Relaxed point defects in ScTe2 (Immm)

Each is one defect in a periodic cell, named by the atoms that it adds and removes. Nearby atoms may have rearranged, and its site needn't be the most stable one. Unless it was free, the lattice is the bulk crystal's, which may come from another functional.

One Te vacancy (Sc16Te31), relaxed in r2SCAN+rVV10:
47
Lattice="-7.9553 5.9272 0 0 11.8545 0 0 23.7089 -13.7419" pbc="T T T"
Sc -5.944 26.675 -11.852
Sc -2.012 32.602 -11.852
Sc -2.082 26.696 -11.76
Sc -5.873 32.623 -11.76
Te -5.981 23.708 -10.837
Te -1.957 23.747 -10.848
Te -1.974 29.635 -10.837
Te -5.998 29.674 -10.848
Te 0 20.759 -9.801
Te 0 26.683 -9.753
Te -3.915 20.768 -9.729
Te -4.04 26.695 -9.729
Sc -3.972 23.731 -8.757
Sc -3.983 29.658 -8.757
Sc 0 17.78 -8.738
Sc 0 23.742 -8.733
Te -5.983 16.339 -6.871
Te -2.003 16.334 -6.871
Te -5.954 19.267 -6.871
Te -1.976 19.259 -6.871
Te -5.953 22.261 -6.871
Te -1.972 22.266 -6.871
Te -5.98 25.187 -6.871
Te -2.002 25.195 -6.871
Sc -3.972 11.876 -4.985
Sc 0 11.888 -5.009
Sc -3.983 17.803 -4.985
Sc 0 17.78 -5.003
Te -4.04 14.841 -4.013
Te 0 14.829 -3.989
Te -3.915 20.768 -4.013
Te 0 8.904 -3.94
Te -5.981 11.854 -2.904
Te -1.957 11.893 -2.894
Te -5.998 17.82 -2.894
Te -1.974 17.781 -2.904
Sc -5.873 8.914 -1.982
Sc -2.082 14.841 -1.982
Sc -2.012 8.893 -1.889
Sc -5.944 14.82 -1.889
Te 0 3.418 0
Te -3.974 4.444 0
Te -4.043 7.44 0
Te 0 7.486 0
Te 0 10.266 0
Te -3.982 10.371 0
Te -3.913 13.367 0

One Sc vacancy (Sc15Te32), relaxed in r2SCAN+rVV10:
47
Lattice="-7.9553 5.9272 0 0 11.8545 0 0 23.7089 -13.7419" pbc="T T T"
Te -4.039 28.148 -13.693
Te -7.918 31.133 -13.704
Te -4.039 31.12 -13.693
Te -7.918 39.989 -13.704
Sc -5.969 26.485 -11.932
Sc -2.024 26.705 -11.913
Sc -2.024 32.563 -11.913
Sc -5.969 32.783 -11.932
Te -2.058 23.707 -10.932
Te -5.906 23.707 -10.821
Te -1.941 29.634 -10.776
Te -0.005 20.732 -9.894
Te -0.005 26.681 -9.894
Te -4.063 20.595 -9.828
Te -4.063 26.818 -9.828
Te -7.497 29.634 -9.738
Sc -7.911 23.707 -8.675
Sc -3.984 23.707 -8.669
Sc -3.904 29.634 -8.636
Te -1.96 16.305 -6.857
Te -1.96 19.254 -6.857
Te -5.951 22.233 -6.856
Te -2.019 22.26 -6.873
Te -5.951 25.181 -6.856
Te -2.019 25.154 -6.873
Te -5.885 16.325 -6.799
Te -5.885 19.234 -6.799
Sc -7.948 17.78 -5.086
Sc -3.926 11.852 -5.002
Sc -3.985 17.78 -4.978
Sc -7.948 23.707 -4.965
Te -7.952 14.824 -3.95
Te -7.952 20.735 -3.95
Te -3.959 14.812 -3.923
Te -3.959 20.747 -3.923
Te -5.943 11.852 -2.931
Te -1.939 11.852 -2.928
Te -5.994 17.78 -2.93
Te -1.996 17.78 -2.91
Sc -5.971 8.877 -1.879
Sc -1.975 8.886 -1.86
Sc -5.971 14.828 -1.879
Sc -1.975 14.819 -1.86
Te -0.023 4.442 -0.041
Te -0.023 7.408 -0.041
Te -3.951 10.36 -0.044
Te -3.951 13.345 -0.044
